Relaxed structures from a DFT study of gaseous SiHClBrI; name: bromochloroiodosilane

They can include metastable forms and fragments. An ion may have rearranged or come apart. Learned potentials proposed many of the starting structures.

The neutral form of SiHClBrI (1 Br, 1 Cl, 1 H, 1 I and 1 Si atoms, singlet), relaxed in ωB97X-D3(BJ):
5
pbc="F F F"
Si -0.018 0.142 -0.057
H -0.135 1.232 -1.033
Cl -1.142 0.591 1.575
Br 2.08 -0.057 0.544
I -0.786 -1.908 -1.03

The cation of SiHClBrI (1 Br, 1 Cl, 1 H, 1 I and 1 Si atoms, charge +1, doublet), relaxed in ωB97X-D3(BJ):
5
pbc="F F F"
Si -0.107 0.335 -0.002
H -0.154 1.361 -1.042
Cl -1.202 0.668 1.61
Br 1.917 -0.448 0.39
I -0.454 -1.916 -0.956

The anion of SiHClBrI (1 Br, 1 Cl, 1 H, 1 I and 1 Si atoms, charge -1, doublet), relaxed in ωB97X-D3(BJ):
5
pbc="F F F"
Si 0.188 -0.137 -0.048
H -0.067 1.021 -0.945
Cl -0.997 0.323 1.64
Br 2.347 0.602 0.716
I -1.471 -1.809 -1.363
